Relaxed crystal structures

CaNi2O3(O2) (Pmmn), relaxed in HSE06:
{"group": "Pmmn", "origin": 2, "cell": {"a": 3.612, "b": 10.371, "c": 5.457}, "sites": [["Ca", "2a", 0.25, 0.25, 0.0572], ["Ni", "4e", 0.25, 0.6, 0.5154], ["O", "2b", 0.25, 0.75, 0.6804], ["O", "4e", 0.25, 0.0675, 0.4008], ["O", "4e", 0.25, 0.6801, 0.1916]]}

Al2SiO5 (Pmmn), relaxed in HSE06:
{"group": "Pmmn", "origin": 2, "cell": {"a": 2.85, "b": 13.949, "c": 3.728}, "sites": [["Si", "2a", 0.25, 0.25, 0.4825], ["Al", "4e", 0.25, 0.5589, 0.7511], ["O", "2b", 0.25, 0.75, 0.3037], ["O", "4e", 0.25, 0.1492, 0.2596], ["O", "4e", 0.25, 0.5329, 0.249]]}

AlBO2 (Pmmn), relaxed in HSE06:
{"group": "Pmmn", "origin": 2, "cell": {"a": 2.904, "b": 9.197, "c": 5.018}, "sites": [["B", "2a", 0.25, 0.25, 0.4275], ["B", "2b", 0.25, 0.75, 0.7483], ["Al", "4e", 0.25, -0.0105, 0.2454], ["O", "4e", 0.25, 0.1052, 0.5908], ["O", "4e", 0.25, 0.6018, 0.9115]]}

BeSi2O5 (Pmmn), relaxed in HSE06:
{"group": "Pmmn", "origin": 2, "cell": {"a": 2.614, "b": 11.459, "c": 4.27}, "sites": [["Be", "2a", 0.25, 0.25, 0.4542], ["Si", "4e", 0.25, 0.6037, 0.0402], ["O", "2b", 0.25, 0.75, 0.7911], ["O", "4e", 0.25, 0.1478, 0.7246], ["O", "4e", 0.25, 0.048, 0.1894]]}

LiAlO2 (Pmmn), relaxed in HSE06:
{"group": "Pmmn", "origin": 2, "cell": {"a": 2.791, "b": 9.32, "c": 4.949}, "sites": [["Al", "4e", 0.25, 0.1186, 0.5932], ["Li", "4e", 0.25, 0.6301, 0.9303], ["O", "2a", 0.25, 0.25, 0.8708], ["O", "2b", 0.25, 0.75, 0.5679], ["O", "4e", 0.25, -0.002, 0.2833]]}

Al2GeO5 (Pmmn), relaxed in HSE06:
{"group": "Pmmn", "origin": 2, "cell": {"a": 2.924, "b": 14.372, "c": 3.705}, "sites": [["Ge", "2a", 0.25, 0.25, 0.4859], ["Al", "4e", 0.25, 0.5572, 0.7505], ["O", "2b", 0.25, 0.75, 0.2586], ["O", "4e", 0.25, 0.1432, 0.2565], ["O", "4e", 0.25, 0.5317, 0.2489]]}

MgSi2O5 (Pmmn), relaxed in HSE06:
{"group": "Pmmn", "origin": 2, "cell": {"a": 2.698, "b": 10.919, "c": 4.872}, "sites": [["Mg", "2a", 0.25, 0.25, 0.3712], ["Si", "4e", 0.25, 0.6023, 0.0947], ["O", "2b", 0.25, 0.75, 0.9292], ["O", "4e", 0.25, 0.1318, 0.689], ["O", "4e", 0.25, 0.0611, 0.1434]]}
